Relaxed structures from a DFT study of these cases:
- an O vacancy with added NH near the interface of amorphous HfO2 on amorphous In2O3
- an O vacancy near the interface of amorphous HfO2 on amorphous In2O3

They can include metastable forms and reference structures, such as a clean host or a free molecule. Learned potentials proposed many of the starting structures, and made any amorphous part.

A periodic cell (HHf40In52NO157, charge +2), relaxed in r2SCAN:
251
Lattice="11 0 0 0 11 0 0 0 26.2338" pbc="T T T"
O 10.885 9.494 0.046
O 9.515 7.136 0.245
Hf 7.728 8.151 0.212
Hf 5.621 5.467 0.345
O 5.848 9.482 0.262
O 10.997 4.579 0.444
In 1.835 5.685 0.53
O 3.923 6.443 0.523
In 9.816 0.25 0.608
O 1.071 0.814 0.599
O 7.722 0.916 0.74
O 2.718 3.685 1.011
O 2.775 9.62 1.166
In 5.737 0.352 1.4
In 0.768 2.899 1.429
In 4.367 8.286 1.401
O 3.781 1.267 1.599
O 6.54 7.184 1.649
O 8.688 9.383 1.643
O 9.914 1.98 1.893
In 10.734 8.383 1.95
In 7.932 2.856 2.053
O 5.563 4.61 2.13
O 1.461 7.18 2.099
In 2.14 0.139 2.484
O 6.101 2.018 2.659
In 4.183 3.06 2.718
O 0.994 4.765 2.934
O 8.198 4.673 3.152
O 5.667 10.144 3.214
O 0.237 10.184 3.192
O 1.384 1.959 3.309
In 7.539 9.162 3.32
O 4.29 7.449 3.375
In 6.424 5.973 3.478
In 10.121 5.351 3.6
O 9.862 7.446 3.65
In 2.387 6.428 3.807
In 10.3 1.369 3.911
O 8.271 1.946 4.079
O 3.477 4.503 4.2
O 7.062 7.622 4.537
O 2.794 10.527 4.45
In 6.371 0.921 4.564
O 4.351 2.002 4.65
O 10.416 3.411 4.747
In 1.556 3.594 4.703
In 4.324 9.013 4.823
O 7.964 10.394 4.936
In 0.931 9.672 5.223
O 2.29 8.015 5.289
In 8.271 3.623 5.415
O 6.391 5.035 5.43
O 1.259 5.582 5.583
In 8.909 7.562 5.609
O 10.731 0.513 5.749
O 9.229 5.533 5.673
In 4.805 3.707 5.824
In 3.246 0.852 6.106
O 5.205 10.697 6.136
O 6.704 2.409 6.181
O 1.826 2.494 6.464
O 10.365 8.855 6.472
O 4.633 7.925 6.652
In 9.032 10.538 6.677
In 10.73 4.996 7.023
In 2.629 6.681 6.995
In 6.013 6.332 7.157
O 7.59 7.891 7.207
O 4.174 5.179 7.263
O 9.593 3.16 7.416
N 2.057 10.485 7.441
In 0.21 1.712 7.532
O 4.231 2.319 7.455
H 2.71 9.693 7.46
In 6.038 1.346 7.817
In 5.805 9.317 7.847
O 1.541 4.949 8.136
O 7.465 10.771 8.107
O 10.189 0.108 8.404
O 10.089 6.43 8.415
In 2.954 3.546 8.532
O 7.271 5.152 8.605
O 1.694 7.607 8.6
In 0.355 9.202 8.579
O 4.753 10.915 8.947
In 8.245 7.162 9.111
O 5.939 7.63 9.112
O 1.487 2.068 9.314
In 8.66 3.495 9.337
In 2.658 0.245 9.508
O 6.626 2.38 9.556
O 9.543 8.854 9.697
In 0.758 5.983 9.771
O 10.454 4.293 9.974
In 8.678 10.811 10.001
O 4.006 4.111 10.204
In 5.992 4.459 10.151
O 1.332 9.932 10.411
O 9.311 1.803 10.623
In 5.596 0.796 10.768
O 6.641 9.965 10.883
In 0.346 2.801 11.096
In 5.635 7.98 11.148
O 3.61 1.009 11.243
O 7.89 7.303 11.202
O 7.793 4.246 11.292
O 3.522 7.417 11.259
O 1.639 4.726 11.517
O 0.417 7.124 11.466
O 5.689 5.877 11.706
In 9.663 8.265 11.818
In 1.929 8.593 11.86
In 3.622 5.386 11.963
O 8.986 10.285 12.075
In 8.261 2.572 12.42
O 6.662 1.221 12.462
In 7.632 5.84 12.719
O 1.054 1.671 12.783
O 10.196 3.664 12.85
In 3.124 2.119 12.915
In 0.205 5.497 12.971
O 4.402 3.679 13.12
O 5.772 8.637 13.189
In 7.083 10.269 13.15
O 0.174 9.01 13.31
O 9.459 6.766 13.422
O 3.049 9.059 13.556
In 10.213 10.805 13.664
O 9.241 1.588 14.028
O 7.173 3.444 14.184
O 3.928 6.086 14.156
O 1.476 4.091 14.269
O 6.656 5.971 14.546
O 3.682 0.978 14.562
Hf 0.136 2.665 14.558
O 8.773 9.369 14.646
Hf 4.43 8.079 14.689
Hf 5.359 4.271 14.808
O 0.783 6.514 14.764
In 2.201 10.472 14.776
O 6.882 0.332 15.122
Hf 10.385 7.938 15.146
O 0.489 0.583 15.172
Hf 2.403 5.511 15.535
Hf 7.929 2.194 15.628
O 9.661 3.587 15.672
O 6.174 8.415 15.708
O 1.071 8.951 15.777
O 3.559 3.846 15.92
O 3.795 9.762 16.091
Hf 4.904 0.64 16.198
O 9.141 6.449 16.209
O 5.871 2.586 16.26
O 3.297 7.226 16.319
Hf 7.101 6.775 16.399
Hf 8.036 10.057 16.481
O 9.161 0.761 16.593
O 0.923 2.51 16.584
O 5.661 5.328 16.704
O 9.873 9.031 16.939
Hf 9.365 4.713 17.296
Hf 0.097 0.893 17.44
O 1.771 5.085 17.402
Hf 2.298 8.613 17.373
O 8.013 3.204 17.496
O 6.256 10.776 17.484
O 3.59 1.141 17.61
O 7.564 8.39 17.647
Hf 2.575 3.155 17.664
Hf 6.232 3.984 18.029
O 1.31 10.39 18.019
O 0.757 7.49 18.12
O 7.627 5.624 18.236
O 4.406 3.403 18.572
O 10.614 4.5 18.782
O 8.54 10.294 18.829
O 10.044 1.633 19.041
O 1.481 1.728 18.965
Hf 10.155 8.66 18.973
Hf 6.575 9.715 19.14
O 3.179 9.099 19.179
Hf 2.908 0.198 19.418
Hf 1.242 5.857 19.359
O 5.822 7.897 19.404
O 3.173 6.301 19.61
O 2.137 3.931 19.654
O 9.024 7.313 19.848
O 4.96 10.758 19.926
O 6.118 4.509 20.086
Hf 0.224 2.991 20.154
Hf 7.139 6.445 20.207
Hf 8.941 0.615 20.44
O 10.528 10.031 20.381
Hf 4.089 3.703 20.541
Hf 4.025 7.73 20.527
O 7.202 1.834 20.59
O 0.449 7.553 20.587
O 3.658 1.734 20.798
O 7.197 10.282 21.062
O 0.29 4.987 21.177
O 1.957 10.783 21.242
O 8.442 5.183 21.255
O 9.576 2.53 21.351
O 5.483 6.699 21.504
Hf 5.627 0.813 21.553
Hf 7.459 3.528 21.823
Hf 9.887 6.591 21.848
Hf 0.87 9.162 21.81
O 1.091 2.53 22.003
O 3.193 4.747 22.001
O 7.815 7.618 21.993
O 2.772 8.107 22.056
O 5.374 2.885 22.153
O 9.281 0.191 22.405
O 10.014 8.574 22.669
O 4.257 10.966 22.749
Hf 2.47 1.108 22.848
Hf 8.048 9.601 22.903
Hf 1.312 4.495 23.021
O 6.463 4.823 23.179
O 0.667 6.527 23.183
Hf 10.225 1.84 23.296
Hf 6.484 6.838 23.378
O 6.78 0.357 23.53
O 8.196 2.822 23.518
Hf 4.449 4.423 23.622
O 6.166 8.869 23.632
O 0.793 0.63 23.799
O 3.008 2.847 23.839
O 9.233 6.308 23.885
O 4.557 6.464 23.946
O 1.171 9.074 23.869
O 10.75 3.715 24.017
Hf 2.639 7.34 24.022
O 2.491 5.256 24.524
Hf 5.034 10.333 24.542
Hf 10.479 7.898 24.704
O 8.594 9.051 24.817
O 3.125 0.44 24.89
O 3.546 8.925 24.944
O 9.356 1.184 25.034
Hf 7.423 1.821 25.107
In 9.406 4.808 25.367
O 6.889 6.581 25.409
O 5 3.893 25.508
O 5.484 1.148 25.594
O 1.29 7.383 25.623
Hf 1.807 10.086 25.618
In 3.558 2.255 25.89
O 7.82 3.664 26.217

A periodic cell (HHf40In52NO157, charge +3, net moment 1 μB), relaxed in r2SCAN:
251
Lattice="11 0 0 0 11 0 0 0 26.2338" pbc="T T T"
O 10.875 9.467 0.032
Hf 7.722 8.127 0.196
Hf 5.605 5.44 0.337
O 9.52 7.145 0.289
O 5.843 9.468 0.261
O 10.969 4.542 0.472
In 1.845 5.605 0.474
In 9.78 0.199 0.605
O 1.062 0.766 0.582
O 3.905 6.404 0.565
O 7.708 0.896 0.734
O 2.697 3.63 0.993
O 2.708 9.535 1.196
In 0.748 2.796 1.296
In 5.739 0.334 1.393
In 4.373 8.274 1.377
O 3.779 1.227 1.587
O 8.653 9.385 1.643
O 6.519 7.188 1.657
O 9.896 1.942 1.876
In 10.665 8.378 1.92
In 7.925 2.848 2.049
O 5.576 4.581 2.123
O 1.442 7.142 2.098
In 2.129 0.123 2.471
O 6.103 1.995 2.664
In 4.185 3.029 2.701
O 1.059 5.021 2.902
O 1.38 2.013 3.243
O 8.201 4.676 3.154
O 5.633 10.146 3.227
O 0.221 10.172 3.156
In 7.493 9.155 3.313
O 4.288 7.48 3.384
In 6.425 5.96 3.465
In 10.115 5.368 3.584
O 9.88 7.459 3.66
In 10.307 1.407 3.9
In 2.464 6.446 3.855
O 8.28 1.969 4.099
O 3.499 4.494 4.178
O 7.059 7.606 4.536
O 2.739 10.55 4.468
In 6.368 0.927 4.574
O 4.338 1.997 4.651
O 10.461 3.469 4.674
In 1.587 3.613 4.662
In 4.309 9.053 4.833
O 7.935 10.389 4.927
In 0.873 9.646 5.172
O 2.28 8.04 5.294
In 8.269 3.642 5.416
O 6.401 5.032 5.426
O 1.318 5.571 5.611
In 8.891 7.557 5.602
O 10.718 0.504 5.725
O 9.267 5.536 5.707
In 4.814 3.701 5.82
In 3.217 0.866 6.117
O 6.699 2.41 6.197
O 5.167 10.698 6.154
O 1.797 2.521 6.447
O 10.349 8.843 6.479
O 4.62 7.931 6.659
In 9.011 10.531 6.661
In 10.791 4.94 7.006
In 2.646 6.71 7.007
O 4.172 5.181 7.248
In 6.006 6.332 7.153
O 7.598 7.849 7.229
O 9.611 3.153 7.402
In 0.219 1.68 7.522
O 4.213 2.324 7.453
H 2.676 9.76 7.515
N 2.034 10.561 7.522
In 6.014 1.347 7.835
In 5.766 9.322 7.887
O 7.439 10.761 8.08
O 1.553 4.975 8.174
O 10.149 0.114 8.4
In 2.965 3.564 8.532
O 7.236 5.155 8.613
O 10.044 6.246 8.553
O 1.637 7.641 8.562
In 0.367 9.28 8.616
O 4.737 10.93 8.987
O 5.91 7.637 9.141
In 8.172 7.16 9.164
O 1.451 2.121 9.325
In 8.611 3.498 9.301
In 2.646 0.29 9.572
O 6.62 2.377 9.569
O 9.538 8.819 9.667
In 0.89 6.049 9.816
O 10.351 4.473 9.94
In 8.633 10.8 9.982
O 3.987 4.158 10.206
In 5.974 4.468 10.184
O 1.312 9.972 10.491
O 9.346 1.851 10.59
In 5.601 0.776 10.818
O 6.691 9.971 10.848
In 0.318 2.891 11.05
O 7.868 7.318 11.244
In 5.614 7.999 11.196
O 3.612 1.065 11.276
O 7.783 4.259 11.28
O 3.484 7.413 11.293
O 1.616 4.723 11.483
O 0.425 7.153 11.488
O 5.684 5.891 11.739
In 9.653 8.273 11.811
In 1.934 8.614 11.946
In 3.619 5.401 11.998
O 9.039 10.317 12.038
In 8.253 2.591 12.409
O 6.706 1.197 12.478
O 0.992 1.645 12.726
O 10.205 3.685 12.792
In 7.619 5.827 12.758
In 3.099 2.144 12.962
In 0.195 5.516 12.97
O 4.383 3.703 13.133
O 5.729 8.73 13.198
In 7.169 10.259 13.201
In 10.521 0.036 13.277
O 0.13 9.057 13.309
O 9.452 6.766 13.413
O 3 9.08 13.661
O 9.272 1.593 13.988
O 7.177 3.531 14.148
O 1.476 4.086 14.239
O 3.952 6.097 14.192
O 3.688 1.021 14.592
Hf 0.107 2.693 14.592
O 6.667 6.06 14.587
O 0.786 6.576 14.707
Hf 4.478 8.106 14.736
O 8.623 9.256 14.664
Hf 5.351 4.35 14.822
In 2.237 10.513 14.916
O 6.896 0.389 15.136
O 0.493 0.588 15.119
Hf 10.296 7.981 15.073
Hf 2.373 5.55 15.535
Hf 7.926 2.251 15.587
O 9.663 3.672 15.622
O 1.04 8.886 15.807
O 3.545 3.898 15.927
O 6.072 8.43 15.903
Hf 4.929 0.666 16.215
O 5.881 2.64 16.245
O 9.199 6.531 16.242
O 3.798 9.795 16.156
O 3.229 7.264 16.316
Hf 7.109 6.863 16.451
Hf 8.073 10.134 16.461
O 9.155 0.861 16.565
O 0.889 2.5 16.587
O 5.664 5.383 16.721
O 10.086 9.327 16.823
Hf 9.384 4.757 17.292
Hf 0.089 0.849 17.417
O 1.701 5.104 17.382
O 8.029 3.253 17.453
Hf 2.299 8.573 17.496
O 6.27 10.758 17.469
O 3.652 1.219 17.628
Hf 2.562 3.182 17.659
O 7.873 8.414 17.711
O 1.5 10.457 17.864
Hf 6.237 4.013 18.01
O 7.644 5.643 18.24
O 0.669 7.545 18.184
O 4.391 3.483 18.559
O 10.593 4.486 18.804
Hf 9.925 8.636 18.824
O 8.522 10.4 18.789
O 10.074 1.6 19.044
O 1.493 1.722 18.951
Hf 6.593 9.701 19.116
O 3.187 9.105 19.241
Hf 2.938 0.215 19.39
Hf 1.199 5.859 19.394
O 5.861 7.867 19.368
O 3.133 6.358 19.542
O 2.134 3.94 19.653
O 9.064 7.22 19.898
O 4.991 10.759 19.895
O 6.144 4.474 20.088
Hf 0.233 2.963 20.15
Hf 7.155 6.41 20.219
O 10.506 9.905 20.26
Hf 8.952 0.606 20.434
Hf 4.1 3.682 20.535
Hf 4.048 7.699 20.533
O 7.218 1.801 20.6
O 0.514 7.425 20.695
O 3.671 1.72 20.784
O 7.215 10.239 21.045
O 0.284 4.919 21.209
O 1.93 10.768 21.21
O 8.442 5.141 21.285
O 9.586 2.494 21.358
Hf 5.64 0.784 21.542
O 5.491 6.658 21.505
Hf 7.468 3.494 21.832
Hf 0.853 9.113 21.75
Hf 9.906 6.537 21.859
O 1.097 2.478 22.003
O 3.205 4.732 21.997
O 7.818 7.586 22.005
O 2.8 8.077 22.062
O 5.384 2.854 22.154
O 9.334 0.123 22.38
O 10.027 8.525 22.664
O 4.262 10.926 22.73
Hf 2.467 1.054 22.832
Hf 8.064 9.554 22.885
Hf 1.325 4.436 23.028
O 6.471 4.782 23.203
O 0.66 6.45 23.245
Hf 10.239 1.782 23.292
Hf 6.492 6.799 23.381
O 6.794 0.326 23.51
O 8.226 2.803 23.532
Hf 4.46 4.383 23.617
O 6.174 8.831 23.637
O 0.809 0.584 23.819
O 3.014 2.804 23.823
O 1.175 9.019 23.848
O 9.223 6.267 23.916
O 10.786 3.639 24.048
O 4.565 6.423 23.965
Hf 2.642 7.302 24.011
O 2.506 5.209 24.537
Hf 5.036 10.297 24.524
Hf 10.488 7.848 24.702
O 8.599 9.01 24.807
O 3.132 0.387 24.888
O 9.352 1.125 25.025
O 3.551 8.881 24.959
Hf 7.425 1.778 25.092
In 9.403 4.721 25.334
O 6.886 6.552 25.423
O 4.99 3.86 25.516
O 5.485 1.114 25.574
O 1.304 7.359 25.646
Hf 1.799 10.033 25.59
In 3.571 2.21 25.866
O 7.817 3.621 26.217

A periodic cell (HHf40In52NO157, charge +4), relaxed in r2SCAN:
251
Lattice="11 0 0 0 11 0 0 0 26.2338" pbc="T T T"
O 7.797 3.777 0.024
O 10.916 9.5 0.061
O 9.544 7.127 0.236
Hf 7.748 8.157 0.203
O 5.889 9.47 0.291
Hf 5.777 5.404 0.351
O 0.059 4.584 0.458
In 1.921 5.674 0.47
O 4.041 6.372 0.481
In 9.822 0.254 0.588
O 1.103 0.801 0.624
O 7.736 0.959 0.739
O 2.762 3.682 1.01
O 2.816 9.6 1.198
In 4.391 8.232 1.336
In 5.774 0.339 1.425
In 0.811 2.887 1.418
O 3.823 1.267 1.616
O 6.641 7.118 1.638
O 8.719 9.385 1.644
O 9.949 1.978 1.885
In 10.764 8.372 1.946
In 7.97 2.852 2.067
O 5.617 4.564 2.145
O 1.495 7.146 2.057
In 2.187 0.134 2.5
O 6.15 1.993 2.702
In 4.218 3.048 2.735
O 1.047 4.774 2.956
O 8.243 4.654 3.17
O 5.708 10.131 3.241
O 0.278 10.171 3.196
O 1.433 1.958 3.307
O 4.333 7.428 3.33
In 7.571 9.129 3.315
In 6.468 5.943 3.48
In 10.158 5.338 3.608
O 9.929 7.437 3.664
In 2.436 6.409 3.763
In 10.35 1.339 3.886
O 8.319 1.911 4.086
O 3.516 4.491 4.216
O 7.11 7.589 4.538
O 2.823 10.501 4.463
In 6.404 0.883 4.576
O 4.374 1.973 4.656
O 10.446 3.389 4.698
In 1.585 3.59 4.702
In 4.36 8.989 4.787
O 7.988 10.352 4.943
In 0.964 9.636 5.21
O 2.325 7.979 5.263
In 8.328 3.594 5.428
O 6.449 4.991 5.424
O 1.299 5.562 5.597
In 8.959 7.541 5.606
O 10.751 0.484 5.735
O 9.284 5.513 5.702
In 4.862 3.664 5.824
In 3.265 0.829 6.101
O 5.215 10.667 6.148
O 6.745 2.371 6.182
O 1.842 2.52 6.472
O 10.417 8.839 6.492
O 4.682 7.855 6.584
In 9.04 10.518 6.676
In 2.747 6.603 6.899
In 10.776 4.996 7.065
In 6.087 6.3 7.123
O 7.646 7.861 7.209
O 4.256 5.122 7.271
O 9.646 3.132 7.387
N 1.87 10.64 7.42
In 0.257 1.65 7.531
O 4.24 2.275 7.45
In 6.035 1.286 7.788
In 5.792 9.266 7.831
O 7.448 10.72 8.097
O 1.628 5.018 8.15
O 10.157 0.091 8.409
O 10.266 6.569 8.401
In 2.964 3.514 8.518
O 7.346 5.128 8.582
O 1.952 7.658 8.6
In 0.314 9.15 8.551
O 4.689 10.856 8.923
In 8.318 7.117 9.082
O 5.916 7.577 9.072
O 1.488 2.068 9.33
In 8.653 3.413 9.298
H 2.638 7.837 9.277
In 2.624 0.224 9.498
O 6.615 2.351 9.514
O 9.535 8.858 9.695
In 0.749 5.861 9.82
O 10.449 4.215 9.91
In 8.623 10.782 10.001
In 5.998 4.462 10.089
O 4.022 4.075 10.188
O 1.368 9.81 10.337
O 9.278 1.752 10.62
In 5.55 0.804 10.728
O 6.591 9.96 10.823
In 0.304 2.735 11.084
O 3.456 7.395 11.098
In 5.609 7.962 11.109
O 3.573 0.97 11.236
O 7.889 7.279 11.151
O 7.775 4.207 11.257
O 0.409 7.085 11.433
O 1.642 4.675 11.508
O 5.673 5.871 11.66
In 9.654 8.247 11.783
In 3.623 5.37 11.922
In 1.909 8.547 11.9
O 8.919 10.241 12.086
O 6.601 1.215 12.433
In 8.224 2.539 12.404
In 7.622 5.81 12.649
O 1.034 1.629 12.768
O 10.169 3.619 12.836
In 3.094 2.1 12.899
In 0.199 5.432 12.94
O 4.37 3.662 13.097
In 6.997 10.255 13.077
O 5.739 8.606 13.171
O 0.158 8.999 13.255
O 9.455 6.734 13.363
O 3.036 9 13.569
In 10.14 10.752 13.695
O 9.19 1.55 14.015
O 7.155 3.424 14.174
O 3.948 6.068 14.159
O 1.451 4.058 14.264
Hf 0.123 2.621 14.541
O 6.651 5.95 14.474
O 3.614 0.954 14.558
O 0.83 6.516 14.65
Hf 4.453 8.062 14.729
O 8.773 9.312 14.676
In 2.12 10.418 14.723
Hf 5.329 4.238 14.779
O 6.804 0.288 15.085
Hf 10.354 7.813 15.058
O 0.443 0.564 15.162
Hf 2.398 5.493 15.506
Hf 7.9 2.198 15.606
O 9.65 3.486 15.694
O 0.876 8.964 15.801
O 3.553 3.827 15.905
O 6.135 8.352 15.882
O 9.186 6.288 16.064
O 3.715 9.758 16.065
Hf 4.829 0.631 16.175
O 5.843 2.544 16.239
Hf 7.125 6.691 16.272
O 3.199 7.24 16.292
Hf 7.917 10.096 16.401
O 9.115 0.693 16.573
O 0.946 2.486 16.569
O 5.668 5.3 16.655
O 9.557 8.681 17.049
Hf 9.373 4.67 17.294
Hf 2.203 8.643 17.31
O 1.771 5.079 17.381
O 8.173 8.268 17.374
Hf 0.031 0.924 17.46
O 7.984 3.182 17.488
O 6.204 10.71 17.478
O 3.538 1.088 17.621
Hf 2.566 3.157 17.651
Hf 6.228 3.995 18.023
O 0.739 7.471 18.119
O 0.906 10.25 18.116
O 7.654 5.643 18.181
O 4.419 3.368 18.556
O 10.633 4.505 18.777
O 8.537 10.276 18.856
O 1.472 1.713 18.974
O 10.011 1.684 19.041
Hf 10.292 8.75 19.1
O 3.147 9.201 19.076
O 5.99 7.972 19.195
Hf 6.559 9.837 19.23
Hf 1.271 5.877 19.342
Hf 2.922 0.256 19.486
O 2.162 3.947 19.634
O 3.188 6.391 19.584
O 9.077 7.377 19.868
O 6.121 4.563 20.062
O 4.945 10.723 20.055
Hf 0.233 3.022 20.158
Hf 7.198 6.501 20.169
Hf 4.053 7.853 20.436
Hf 8.947 0.656 20.485
Hf 4.117 3.721 20.527
O 10.502 10.118 20.531
O 7.197 1.875 20.594
O 0.488 7.653 20.589
O 3.689 1.758 20.807
O 7.223 10.352 21.125
O 0.316 5.041 21.157
O 8.474 5.23 21.225
O 1.972 10.834 21.269
O 9.587 2.575 21.361
O 5.536 6.88 21.39
Hf 5.665 0.867 21.657
Hf 7.48 3.587 21.812
Hf 9.912 6.646 21.852
Hf 0.911 9.219 21.87
O 1.11 2.583 22.006
O 3.218 4.767 21.974
O 7.868 7.666 22.013
O 2.838 8.185 21.997
O 5.392 2.929 22.169
O 9.253 0.278 22.469
O 10.054 8.623 22.715
O 4.255 0.012 22.795
Hf 2.468 1.153 22.888
Hf 8.103 9.639 22.942
Hf 1.338 4.543 23.001
O 6.459 4.915 23.092
O 0.749 6.602 23.133
Hf 10.232 1.913 23.321
Hf 6.46 6.917 23.334
O 8.188 2.91 23.534
O 6.772 0.446 23.553
Hf 4.467 4.464 23.605
O 6.212 8.944 23.649
O 0.779 0.681 23.799
O 3.035 2.881 23.849
O 4.547 6.524 23.827
O 9.33 6.338 23.888
O 1.238 9.124 23.892
O 10.779 3.788 24.019
Hf 2.671 7.385 23.98
O 2.532 5.294 24.503
Hf 5.047 10.367 24.569
Hf 10.522 7.927 24.717
O 3.124 0.463 24.923
O 8.645 9.109 24.852
O 3.595 8.933 24.977
O 9.362 1.295 25.07
Hf 7.415 1.898 25.12
In 9.451 4.869 25.407
O 6.902 6.624 25.352
O 5.083 3.888 25.459
O 5.5 1.156 25.634
O 1.339 7.4 25.612
Hf 1.85 10.086 25.673
In 3.61 2.277 25.895

A periodic cell (HHf40In52NO157, charge +4), relaxed in r2SCAN:
251
Lattice="11 0 0 0 11 0 0 0 26.2338" pbc="T T T"
O 10.877 9.479 0.03
Hf 7.712 8.126 0.213
Hf 5.632 5.436 0.338
O 9.508 7.143 0.273
O 5.829 9.465 0.274
O 10.957 4.552 0.491
In 1.841 5.606 0.49
O 3.914 6.39 0.525
In 9.772 0.207 0.607
O 1.067 0.795 0.579
O 7.705 0.905 0.736
O 2.699 3.643 1.006
O 2.703 9.582 1.174
In 0.749 2.826 1.343
In 4.323 8.265 1.322
In 5.744 0.334 1.407
O 3.793 1.25 1.602
O 6.537 7.149 1.634
O 8.674 9.392 1.639
O 9.897 1.944 1.879
In 10.722 8.38 1.913
In 7.931 2.861 2.04
O 5.579 4.582 2.129
O 1.453 7.134 2.055
In 2.142 0.143 2.472
O 6.123 1.998 2.674
In 4.2 3.046 2.718
O 1.029 4.901 2.946
O 8.199 4.68 3.145
O 0.244 10.191 3.166
O 1.39 2.001 3.26
O 4.293 7.479 3.33
In 7.545 9.191 3.327
O 5.682 10.175 3.26
In 6.426 5.98 3.46
In 10.104 5.383 3.555
O 9.899 7.478 3.642
In 2.437 6.458 3.8
In 10.319 1.387 3.89
O 8.295 1.985 4.1
O 3.503 4.512 4.186
O 7.086 7.626 4.519
O 2.802 10.567 4.453
In 6.399 0.947 4.594
O 4.387 2.02 4.665
O 10.451 3.451 4.682
In 1.583 3.63 4.664
In 4.338 9.047 4.776
O 7.986 10.409 4.962
In 0.936 9.686 5.175
O 2.305 8.048 5.259
In 8.285 3.668 5.418
O 6.416 5.051 5.425
O 1.321 5.604 5.594
In 8.934 7.601 5.585
O 10.766 0.544 5.727
O 9.264 5.57 5.658
In 4.832 3.721 5.836
In 3.282 0.878 6.114
O 6.741 2.429 6.217
O 5.242 10.731 6.162
O 1.879 2.538 6.417
O 10.404 8.883 6.469
O 4.659 7.95 6.594
In 9.07 10.567 6.685
In 10.774 5.067 7.005
In 2.683 6.714 6.968
In 6.042 6.373 7.129
O 7.626 7.958 7.186
O 4.207 5.206 7.257
O 9.632 3.236 7.402
In 0.254 1.804 7.477
O 4.262 2.333 7.484
H 2.8 9.739 7.483
N 2.14 10.527 7.482
In 5.847 9.376 7.768
In 6.093 1.41 7.897
O 1.557 4.971 8.145
O 7.55 10.822 8.212
O 10.31 0.168 8.346
In 2.995 3.59 8.534
O 10.101 6.441 8.451
In 0.438 9.244 8.542
O 7.276 5.242 8.621
O 1.73 7.627 8.567
O 5.941 7.715 9.044
O 4.85 10.948 9.021
In 8.251 7.243 9.105
O 1.488 2.14 9.285
In 8.669 3.604 9.319
In 2.68 0.325 9.519
O 6.697 2.473 9.586
O 9.598 8.922 9.656
In 0.837 6.037 9.778
In 8.946 10.975 9.945
O 10.441 4.415 10.001
O 4.016 4.212 10.195
In 6.007 4.491 10.176
O 1.357 9.981 10.4
O 9.408 1.931 10.604
In 5.529 0.769 10.874
In 5.433 7.918 11.025
In 0.379 2.867 11.08
O 3.555 1.205 11.226
O 3.392 7.343 11.209
O 7.828 7.43 11.177
O 7.804 4.369 11.319
O 1.613 4.717 11.523
O 0.394 7.141 11.461
O 5.927 9.812 11.565
O 5.645 5.947 11.73
In 9.649 8.303 11.786
In 1.904 8.623 11.851
In 3.588 5.357 12.003
O 8.94 10.32 11.97
O 6.828 1.245 12.329
In 8.297 2.689 12.429
In 7.584 5.979 12.722
O 0.967 1.617 12.762
O 10.213 3.694 12.857
In 3.029 2.181 12.996
In 0.158 5.533 12.959
O 4.41 3.678 13.132
In 7.14 10.357 13.216
O 0.212 9.065 13.258
O 9.429 6.849 13.409
O 3.132 9.056 13.505
In 10.282 10.884 13.525
O 6.094 8.536 13.875
O 9.242 1.596 14.013
O 3.796 6.112 14.132
O 7.162 3.401 14.203
O 1.54 3.989 14.223
O 3.675 0.947 14.548
Hf 0.122 2.646 14.585
O 6.601 5.937 14.55
O 8.854 9.465 14.609
Hf 5.376 4.222 14.835
O 0.72 6.44 14.78
Hf 4.246 8.032 14.783
In 2.205 10.45 14.778
O 6.892 0.341 15.116
O 0.491 0.563 15.166
Hf 10.405 7.993 15.151
O 6.304 8.466 15.359
Hf 2.353 5.442 15.542
Hf 7.936 2.176 15.639
O 9.66 3.585 15.669
O 1.155 8.891 15.73
O 3.551 3.818 15.933
O 3.814 9.7 16.106
Hf 4.897 0.645 16.214
O 9.128 6.421 16.201
O 5.862 2.567 16.268
Hf 7.136 6.721 16.403
O 3.296 7.146 16.388
Hf 8.075 10.049 16.488
O 9.172 0.766 16.609
O 0.907 2.496 16.592
O 5.664 5.299 16.715
O 9.826 8.97 16.933
Hf 9.372 4.691 17.309
Hf 0.096 0.864 17.441
O 1.73 5.037 17.41
Hf 2.26 8.574 17.406
O 8.015 3.19 17.5
O 7.225 8.4 17.477
O 6.272 10.841 17.471
O 3.547 1.103 17.592
Hf 2.564 3.118 17.686
Hf 6.23 3.956 18.045
O 1.269 10.33 18.041
O 0.74 7.44 18.115
O 7.629 5.609 18.226
O 4.403 3.356 18.579
O 10.597 4.461 18.81
O 8.513 10.197 18.799
O 10.033 1.581 19.045
O 1.469 1.69 18.967
Hf 10.157 8.639 18.965
Hf 6.525 9.695 19.098
O 3.175 9.066 19.198
Hf 2.892 0.163 19.434
Hf 1.23 5.814 19.372
O 5.81 7.891 19.487
O 3.161 6.258 19.612
O 2.125 3.891 19.664
O 8.987 7.313 19.812
O 4.945 10.774 19.892
O 6.116 4.485 20.083
Hf 0.204 2.945 20.16
Hf 7.122 6.428 20.218
Hf 8.922 0.563 20.433
O 10.504 10.003 20.389
Hf 4.082 3.681 20.546
O 7.195 1.809 20.59
O 0.43 7.518 20.587
Hf 4.013 7.676 20.55
O 3.631 1.71 20.817
O 7.179 10.251 21.039
O 0.279 4.951 21.193
O 1.94 10.748 21.247
O 8.438 5.156 21.252
O 9.564 2.486 21.353
Hf 5.618 0.792 21.536
O 5.455 6.62 21.527
Hf 7.46 3.5 21.825
Hf 9.876 6.56 21.847
Hf 0.851 9.128 21.812
O 1.072 2.487 22.013
O 3.181 4.721 22.008
O 7.802 7.577 21.997
O 5.369 2.864 22.147
O 2.759 8.079 22.072
O 9.264 0.155 22.403
O 9.998 8.538 22.67
O 4.252 10.93 22.738
Hf 2.473 1.081 22.839
Hf 8.026 9.568 22.891
Hf 1.31 4.45 23.022
O 6.469 4.785 23.204
O 0.676 6.497 23.174
Hf 10.221 1.795 23.294
Hf 6.461 6.806 23.376
O 6.77 0.329 23.526
O 8.209 2.802 23.523
Hf 4.45 4.393 23.619
O 6.147 8.839 23.629
O 0.801 0.581 23.814
O 3.002 2.821 23.834
O 9.251 6.27 23.896
O 1.154 9.031 23.879
O 10.764 3.661 24.044
O 4.541 6.432 23.965
Hf 2.628 7.309 24.026
O 2.477 5.219 24.535
Hf 5.028 10.313 24.532
Hf 10.452 7.875 24.704
O 8.576 9.023 24.81
O 3.135 0.422 24.883
O 9.347 1.149 25.034
O 3.523 8.898 24.976
Hf 7.414 1.791 25.094
In 9.399 4.749 25.349
O 6.889 6.56 25.403
O 4.993 3.863 25.509
O 5.481 1.118 25.592
O 1.25 7.306 25.623
Hf 1.782 10.098 25.579
In 3.574 2.234 25.881
O 7.801 3.647 26.216
